Relaxed surfaces of NaAlSe2 (I4/mcm)

Miller indices refer to the conventional cell with roughly a = 7.4 Å, c = 6.0 Å. A slab's termination, or an adsorbate's site, needn't be the most stable one. Unless it was free, the lattice is the bulk crystal's, which may come from another functional.

A (110) slab (12 Al, 12 Na and 24 Se atoms), relaxed in r2SCAN+rVV10:
48
Lattice="6.3155 0 0 0 10.702 0 0 0 30.8729" pbc="T T F"
Na 1.579 0 7.956
Na 1.579 5.351 7.956
Se 0.172 2.675 8.191
Se 2.986 8.026 8.191
Al 4.84 2.675 9.981
Al 4.633 8.026 9.981
Se 3.238 0.88 10.101
Al 1.654 2.675 10.116
Se 3.238 4.471 10.101
Se 6.235 6.231 10.101
Al 1.503 8.026 10.116
Se 6.235 9.822 10.101
Se 0.022 2.675 11.868
Se 3.136 8.026 11.868
Na 1.579 0 12.762
Na 4.737 0 12.754
Na 1.579 5.351 12.762
Na 4.737 5.351 12.754
Se 3.161 2.675 13.618
Se 6.313 8.026 13.618
Se 0 0.86 15.436
Al 1.583 2.675 15.435
Al 4.733 2.675 15.438
Se 0 4.491 15.436
Se 3.158 6.211 15.436
Al 1.575 8.026 15.435
Al 4.741 8.026 15.438
Se 3.158 9.842 15.436
Se 3.155 2.675 17.255
Se 0.003 8.026 17.255
Na 1.579 0 18.119
Na 4.737 0 18.111
Na 1.579 5.351 18.119
Na 4.737 5.351 18.111
Se 6.294 2.675 19.005
Se 3.18 8.026 19.005
Se 3.077 0.88 20.772
Al 4.661 2.675 20.757
Se 3.077 4.471 20.772
Se 0.081 6.231 20.772
Al 4.812 8.026 20.757
Se 0.081 9.822 20.772
Al 1.475 2.675 20.891
Al 1.682 8.026 20.891
Se 6.144 2.675 22.682
Se 3.329 8.026 22.682
Na 4.737 0 22.917
Na 4.737 5.351 22.917

A (100) slab (6 Al, 6 Na and 12 Se atoms), relaxed in r2SCAN+rVV10:
24
Lattice="6.3155 0 0 0 7.5674 0 0 0 24.9584" pbc="T T F"
Se 0 2.376 7.323
Se 3.158 5.191 7.323
Al 1.579 3.784 8.471
Al 4.737 3.784 8.471
Na 1.579 0 8.875
Na 4.737 0 8.875
Se 3.158 2.475 9.774
Se 0 5.092 9.774
Se 0 1.33 11.239
Se 3.158 6.237 11.239
Al 1.579 0 12.479
Al 4.737 0 12.479
Na 1.579 3.784 12.479
Na 4.737 3.784 12.479
Se 3.158 1.33 13.72
Se 0 6.237 13.72
Se 0 2.475 15.184
Se 3.158 5.092 15.184
Na 1.579 0 16.084
Na 4.737 0 16.084
Al 1.579 3.784 16.488
Al 4.737 3.784 16.488
Se 3.158 2.376 17.635
Se 0 5.191 17.635

A (301) slab (10 Al, 10 Na and 20 Se atoms), relaxed in r2SCAN+rVV10 with the first 14 atoms held:
40
Lattice="7.5674 0 0 3.7837 10.2009 0 0 0 26.5777" pbc="T T F"
Na 3.784 8.735 11.532
Al 7.567 8.735 11.532
Se 2.498 3.409 12.095
Se 8.853 6.792 12.14
Al 3.784 1.466 12.703
Na 7.567 1.466 12.703
Se 5.069 6.342 13.266
Se 6.282 9.724 13.311
Al 3.784 4.399 13.874
Na 7.567 4.399 13.874
Se 10.066 9.274 14.438
Se 5.069 2.456 14.483
Al 3.784 7.331 15.046
Na 7.567 7.331 15.046
Se 5.929 2.079 7.47
Na 7.901 7.518 7.455
Se 10.385 8.19 8.408
Se 8.814 4.876 8.527
Al 6.694 0.219 8.699
Al 7.394 3.041 9.112
Na 3.586 2.441 9.225
Se 1.047 1.087 9.811
Se 6.243 7.785 9.769
Na 3.663 5.84 10.279
Al 7.547 5.856 10.356
Se 5.103 0.443 10.948
Se 6.152 4.001 10.921
Se 2.464 5.422 15.63
Se 1.416 1.864 15.657
Al 0.02 0.009 16.222
Na 3.904 0.025 16.299
Se 6.52 4.778 16.766
Se 5.108 8.281 16.809
Na 3.981 3.424 17.353
Al 7.741 2.824 17.466
Al 8.441 5.646 17.878
Se 6.321 0.989 18.051
Se 8.534 7.876 18.17
Se 1.639 3.786 19.108
Na 3.45 8.547 19.123

A (211) slab (8 Al, 8 Na and 16 Se atoms), relaxed in r2SCAN+rVV10 with the first 16 atoms held:
32
Lattice="6.2132 0 0 1.3987 9.7568 0 0 0 25.2604" pbc="T T F"
Na 3.806 3.411 10.393
Al 4.505 8.289 10.393
Se 2.137 8.654 10.632
Se 0.699 2.941 11.11
Se 5.308 6.155 11.167
Se 3.87 0.442 11.645
Al 1.502 0.807 11.884
Na 2.201 5.685 11.884
Al 6.11 3.081 13.376
Na 6.81 7.959 13.376
Se 3.742 3.445 13.615
Se 3.703 7.489 14.093
Se 0.699 0.947 14.15
Se 6.873 4.99 14.628
Na 3.806 0.476 14.867
Al 4.505 5.355 14.867
Na 2.448 8.359 7.624
Se 5.122 4.05 7.72
Se 2.041 1.451 7.828
Al 1.148 3.494 8.054
Se 5.325 8.147 8.094
Se 2.123 5.553 8.676
Na 5.217 1.02 8.776
Al 5.972 5.982 8.873
Al 3.038 7.662 16.387
Na 2.394 2.867 16.484
Se 6.888 8.092 16.584
Al 0.251 0.394 17.206
Se 3.686 5.497 17.166
Se 5.571 2.436 17.432
Se 3.888 9.594 17.54
Na 6.563 5.285 17.637

A (112) slab (8 Al, 8 Na and 16 Se atoms), relaxed in r2SCAN+rVV10 with the first 12 atoms held:
32
Lattice="6.2132 0 0 0 10.702 0 0 0 25.698" pbc="T T F"
Se 3.87 8.026 11.053
Al 1.502 2.675 11.489
Al 1.502 8.026 11.489
Se 5.347 2.675 11.925
Na 3.806 0 12.849
Na 3.806 5.351 12.849
Se 0.699 6.209 12.849
Se 0.699 9.844 12.849
Se 2.265 2.675 13.773
Al 6.11 2.675 14.209
Al 6.11 8.026 14.209
Se 3.742 8.026 14.645
Na 2.992 1.303 7.048
Se 3.946 9.404 7.099
Se 5.335 2.784 8.053
Al 2.984 8.584 8.946
Na 5.836 10.672 8.921
Se 0.722 8.051 9.205
Na 5.941 5.38 9.501
Al 3.881 2.726 9.785
Se 2.422 0.886 10.19
Se 2.464 4.523 10.331
Se 5.148 0.828 15.367
Se 5.19 4.465 15.508
Al 3.731 2.625 15.913
Na 1.671 10.673 16.197
Se 0.676 8.002 16.493
Na 1.776 5.381 16.777
Al 4.628 7.469 16.752
Se 2.277 2.567 17.645
Se 3.666 6.649 18.599
Na 4.62 4.048 18.65

A (312) slab (12 Al, 12 Na and 24 Se atoms), relaxed in r2SCAN+rVV10 with the first 18 atoms held:
48
Lattice="6.2132 0 0 -0.2061 15.2599 0 0 0 26.2634" pbc="T T F"
Al 1.502 3.815 11.224
Al 4.505 11.445 11.224
Se 5.347 4.126 11.53
Se 2.304 1.571 11.567
Na 5.411 0.969 12.178
Na 2.201 8.599 12.178
Se 2.265 5.443 12.826
Se 5.308 7.998 12.789
Al 6.11 5.754 13.132
Al 2.9 13.384 13.132
Se 0.532 13.694 13.437
Se 3.703 11.139 13.474
Na 3.806 2.908 14.085
Na 0.596 10.538 14.085
Se 0.699 2.307 14.697
Se 3.664 15.011 14.733
Al 1.502 0.062 15.039
Al 4.505 7.692 15.039
Se 5.41 12.948 7.588
Se 2.37 0.218 7.701
Na 2.594 12.143 8.044
Al 4.414 14.919 7.978
Na 5.723 4.446 8.499
Se 2.379 4.135 8.959
Se 5.469 1.543 9.104
Al 3.075 1.863 9.304
Se 0.506 7.201 9.266
Se 3.581 9.762 9.732
Al 5.822 9.133 9.939
Na 0.69 14.147 10.069
Na 3.701 6.505 10.221
Se 0.622 11.025 10.944
Se 3.692 13.655 10.887
Se 2.175 8.112 15.319
Se 5.319 5.482 15.376
Na 5.31 12.632 16.042
Na 2.108 4.99 16.194
Al 3.188 10.004 16.324
Se 5.43 9.375 16.532
Al 6.142 2.015 16.96
Se 2.292 11.936 16.997
Se 3.747 2.334 17.159
Se 0.419 15.003 17.305
Na 3.287 14.691 17.764
Na 0.203 6.994 18.219
Al 4.596 4.218 18.285
Se 0.633 3.66 18.562
Se 3.6 6.189 18.675

A (413) slab (16 Al, 16 Na and 32 Se atoms), relaxed in r2SCAN+rVV10 with the first 24 atoms held:
64
Lattice="6.2132 0 0 -1.811 21.0378 0 0 0 26.579" pbc="T T F"
Na 3.806 2.637 11.56
Al 2.9 13.156 11.56
Se 3.703 10.889 11.698
Se 0.532 13.437 11.893
Se 2.059 20.472 11.919
Se 0.699 1.982 12.115
Na 0.596 10.235 12.252
Al -0.309 20.754 12.252
Al 4.505 7.315 12.944
Na 3.6 17.834 12.944
Se 5.308 5.049 13.081
Se 2.137 7.596 13.276
Se 3.664 14.632 13.303
Se 0.493 17.179 13.498
Na 2.201 4.394 13.635
Al 1.296 14.913 13.635
Al -0.103 1.474 14.327
Na -1.009 11.993 14.327
Se -1.112 20.246 14.465
Se 3.742 1.756 14.66
Se 5.269 8.791 14.686
Se 2.098 11.338 14.881
Al 2.9 9.072 15.019
Na 1.995 19.591 15.019
Na -0.463 19.799 7.374
Se -0.823 16.836 7.625
Se 2.365 19.617 7.988
Na 0.895 13.903 8.516
Se 2.066 1.517 8.561
Al 3.578 17.686 8.625
Se 0.603 10.97 8.974
Se 5.119 4.012 9.166
Na 5.367 0.873 9.321
Al 1.167 3.446 9.283
Se 3.781 13.727 9.375
Al 4.911 11.725 9.857
Na 2.227 8.288 10.115
Al 1.38 19.025 10.14
Se 2.245 16.794 10.354
Se 2.1 5.234 10.495
Se -0.984 19.229 10.482
Se 5.238 7.836 10.705
Na -0.768 15.979 10.735
Al -0.275 5.557 10.821
Na 0.356 6.249 15.844
Al -0.137 16.671 15.758
Se 0.563 14.392 15.874
Se 0.572 2.999 16.097
Se 3.701 16.994 16.084
Se 3.556 5.434 16.225
Al 4.421 3.203 16.439
Na 3.574 13.94 16.464
Al 0.89 10.503 16.722
Se 2.02 8.501 17.204
Na 2.245 0.317 17.258
Al -1.579 18.782 17.296
Se 0.682 18.216 17.413
Se 5.198 11.258 17.605
Al 2.223 4.542 17.954
Se 3.735 20.711 18.018
Na 4.906 8.325 18.063
Se 3.436 2.611 18.592
Se 0.411 5.392 18.954
Na 0.05 2.429 19.205

A (101) slab (6 Al, 6 Na and 12 Se atoms), relaxed in r2SCAN+rVV10:
24
Lattice="6.2132 0 0 1.6048 6.0024 0 0 0 27.7189" pbc="T T F"
Se 5.497 5.907 7.171
Na 1.171 1.017 7.338
Se 2.229 3.645 8.256
Al 4.481 4.322 8.381
Se 5.407 2.748 9.882
Na 7.04 5.702 9.967
Al 3.031 2.477 10.208
Se 2.265 0.234 10.563
Se 2.293 3.397 12.29
Na 5.48 4.179 12.623
Al 1.491 1.172 12.676
Se 5.339 0.968 13.039
Se 2.273 0.106 14.68
Al 7.726 5.904 15.043
Na 3.737 2.897 15.096
Se 6.924 3.679 15.428
Se 5.347 0.839 17.156
Al 6.185 4.6 17.511
Na 2.177 1.374 17.752
Se 3.809 4.328 17.837
Al 4.736 2.754 19.338
Se 6.988 3.431 19.463
Na 0.228 0.057 20.381
Se 3.72 1.169 20.548
